Relaxed structures from a DFT study of CN adsorbed on Ir(211)

They can include metastable forms and reference structures, such as a clean host or a free molecule. Learned potentials proposed many of the starting structures, and made any amorphous part.

A slab (CIr72N), relaxed in rev-vdW-DF2 with the first 36 atoms held:
74
Lattice="10.5678 0 0 -2.1136 10.3543 0 0 0 25" pbc="T T F"
Ir 9.511 0.863 6
Ir 7.397 2.589 6
Ir 5.284 4.314 6
Ir 3.17 6.04 6
Ir 1.057 7.766 6
Ir -1.057 9.492 6
Ir 3.523 0 6.788
Ir 1.409 1.726 6.788
Ir -0.705 3.451 6.788
Ir 7.75 5.177 6.788
Ir 5.636 6.903 6.788
Ir 3.523 8.629 6.788
Ir 5.988 0.863 7.575
Ir 3.875 2.589 7.575
Ir 1.761 4.314 7.575
Ir -0.352 6.04 7.575
Ir 8.102 7.766 7.575
Ir 5.988 9.492 7.575
Ir 0 0 8.363
Ir 8.454 1.726 8.363
Ir 6.341 3.451 8.363
Ir 4.227 5.177 8.363
Ir 2.114 6.903 8.363
Ir 0 8.629 8.363
Ir 2.466 0.863 9.151
Ir 0.352 2.589 9.151
Ir 8.806 4.314 9.151
Ir 6.693 6.04 9.151
Ir 4.579 7.766 9.151
Ir 2.466 9.492 9.151
Ir 7.045 0 9.938
Ir 4.932 1.726 9.938
Ir 2.818 3.451 9.938
Ir 0.705 5.177 9.938
Ir -1.409 6.903 9.938
Ir 7.045 8.629 9.938
Ir 9.495 0.842 10.719
Ir 7.382 2.571 10.719
Ir 5.267 4.294 10.716
Ir 3.156 6.014 10.714
Ir 1.039 7.747 10.72
Ir -1.076 9.473 10.719
Ir 1.39 1.702 11.452
Ir 9.841 3.428 11.459
Ir 7.732 5.155 11.459
Ir 5.62 6.878 11.453
Ir 3.499 8.596 11.46
Ir 1.39 10.329 11.454
Ir 5.998 0.868 12.256
Ir 3.877 2.598 12.256
Ir 1.755 4.332 12.284
Ir -0.348 6.046 12.279
Ir 8.118 7.757 12.267
Ir 6.004 9.492 12.261
Ir 0.004 0.011 13.148
Ir 8.459 1.725 13.146
Ir 6.345 3.451 13.149
Ir 4.232 5.18 13.145
Ir 2.117 6.898 13.12
Ir 0.001 8.627 13.136
Ir 2.463 0.837 13.772
Ir 0.352 2.579 13.771
Ir 8.783 4.287 13.779
Ir 6.663 6.018 13.767
Ir 4.57 7.757 13.777
Ir 2.46 9.485 13.776
Ir 4.874 1.657 14.5
Ir 2.788 3.352 14.502
Ir 6.982 8.555 14.5
Ir 4.878 10.279 14.5
Ir 0.728 5.066 14.573
Ir 9.06 6.906 14.575
C -0.406 6.306 16.048
N 0.475 5.701 16.628

A slab (CIr72N), relaxed in rev-vdW-DF2 with the first 36 atoms held:
74
Lattice="10.5678 0 0 -2.1136 10.3543 0 0 0 25" pbc="T T F"
Ir 9.511 0.863 6
Ir 7.397 2.589 6
Ir 5.284 4.314 6
Ir 3.17 6.04 6
Ir 1.057 7.766 6
Ir -1.057 9.492 6
Ir 3.523 0 6.788
Ir 1.409 1.726 6.788
Ir -0.705 3.451 6.788
Ir 7.75 5.177 6.788
Ir 5.636 6.903 6.788
Ir 3.523 8.629 6.788
Ir 5.988 0.863 7.575
Ir 3.875 2.589 7.575
Ir 1.761 4.314 7.575
Ir -0.352 6.04 7.575
Ir 8.102 7.766 7.575
Ir 5.988 9.492 7.575
Ir 0 0 8.363
Ir 8.454 1.726 8.363
Ir 6.341 3.451 8.363
Ir 4.227 5.177 8.363
Ir 2.114 6.903 8.363
Ir 0 8.629 8.363
Ir 2.466 0.863 9.151
Ir 0.352 2.589 9.151
Ir 8.806 4.314 9.151
Ir 6.693 6.04 9.151
Ir 4.579 7.766 9.151
Ir 2.466 9.492 9.151
Ir 7.045 0 9.938
Ir 4.932 1.726 9.938
Ir 2.818 3.451 9.938
Ir 0.705 5.177 9.938
Ir -1.409 6.903 9.938
Ir 7.045 8.629 9.938
Ir 9.504 0.833 10.689
Ir 7.387 2.576 10.696
Ir 5.256 4.302 10.689
Ir 3.148 6.028 10.716
Ir 1.045 7.751 10.711
Ir -1.064 9.467 10.716
Ir 1.393 1.697 11.456
Ir 9.839 3.426 11.471
Ir 7.73 5.148 11.471
Ir 5.611 6.881 11.456
Ir 3.503 8.609 11.458
Ir 1.394 10.331 11.458
Ir 5.983 0.856 12.236
Ir 3.893 2.586 12.27
Ir 1.76 4.33 12.259
Ir -0.359 6.031 12.264
Ir 8.118 7.768 12.259
Ir 5.982 9.508 12.27
Ir 8.523 1.693 13.11
Ir 6.295 3.512 13.111
Ir 4.219 5.179 13.116
Ir -2.11 10.347 13.116
Ir 2.116 6.908 13.161
Ir 0.004 8.632 13.161
Ir 2.459 0.847 13.775
Ir 0.396 2.573 13.79
Ir 6.669 6.08 13.79
Ir 4.565 7.756 13.775
Ir 2.449 9.47 13.779
Ir 8.77 4.27 13.951
Ir 2.774 3.378 14.504
Ir 0.651 5.09 14.504
Ir 9.084 6.832 14.504
Ir 6.982 8.571 14.504
Ir 4.896 1.733 14.565
C 7.5 2.714 14.579
Ir 4.947 10.321 14.565
N 6.804 1.862 15.345
